Relaxed point defects in BaNiGe (Pnma)

Each is one defect in a periodic cell, named by the atoms that it adds and removes. Nearby atoms may have rearranged, and its site needn't be the most stable one. Unless it was free, the lattice is the bulk crystal's, which may come from another functional.

One interstitial C atom (Ba24CGe24Ni24), relaxed in LDA with the lattice free:
73
Lattice="11.6921 -0.0001 0.0615 -0.0006 12.2701 0.0001 -5.7843 -0.0002 11.6701" pbc="T T T"
Ni 3.436 1.007 0.503
Ni 3.469 5.094 0.493
Ni 9.32 5.094 0.498
Ni 3.436 9.182 0.503
Ni 9.249 0.997 0.578
Ni 9.248 9.191 0.578
Ge 3.667 3.053 1.457
Ge 9.535 3.065 1.457
Ge 3.666 7.136 1.458
Ge 9.535 7.123 1.457
Ge 3.634 11.23 1.45
Ge 9.423 11.229 1.575
Ba 0.653 1.003 1.709
Ba 0.692 5.094 1.738
Ba 0.653 9.185 1.71
Ba 6.482 0.961 1.807
Ba 6.552 5.094 1.779
Ba 6.482 9.226 1.807
Ba 3.546 0.978 4.129
Ba 3.656 5.095 4.139
Ba 3.546 9.212 4.13
Ba 9.63 1.198 4.168
Ba 9.494 5.094 4.179
Ba 9.631 8.99 4.168
Ge 6.636 2.97 4.445
Ge 0.818 3.059 4.436
Ge 0.818 7.129 4.437
Ge 6.636 7.216 4.445
Ge 0.713 11.229 4.411
Ge 7.586 11.228 4.385
C 5.668 11.228 4.723
Ni 6.28 0.77 5.247
Ni 6.281 9.416 5.248
Ni 6.493 5.093 5.341
Ni 0.582 1.004 5.403
Ni 0.597 5.094 5.403
Ni 0.582 9.185 5.403
Ni 5.348 3.004 6.32
Ni 5.348 7.183 6.32
Ni -0.505 3.05 6.361
Ni -0.505 7.139 6.361
Ni -0.546 11.229 6.353
Ni 5.066 11.228 6.409
Ge -0.732 1.003 7.324
Ge -0.746 5.094 7.301
Ge 5.215 5.093 7.263
Ge -0.732 9.185 7.324
Ge 5.138 1.012 7.359
Ge 5.138 9.174 7.36
Ba -3.571 3.047 7.583
Ba 2.277 3.053 7.594
Ba -3.571 7.141 7.583
Ba 2.277 7.134 7.595
Ba -3.631 11.229 7.573
Ba 2.177 11.229 7.62
Ba -0.634 3.043 9.992
Ba 5.213 3.074 9.967
Ba -0.634 7.144 9.992
Ba 5.213 7.113 9.967
Ba -0.671 11.229 10.002
Ba 5.14 11.229 10.013
Ge -3.616 5.094 10.242
Ge -3.661 1.002 10.255
Ge 2.196 0.997 10.298
Ge 2.21 5.094 10.268
Ge -3.661 9.186 10.255
Ge 2.195 9.19 10.298
Ni -3.429 3.05 11.207
Ni 2.432 3.046 11.227
Ni -3.429 7.139 11.207
Ni 2.432 7.142 11.227
Ni -3.474 11.229 11.221
Ni 2.385 11.229 11.285
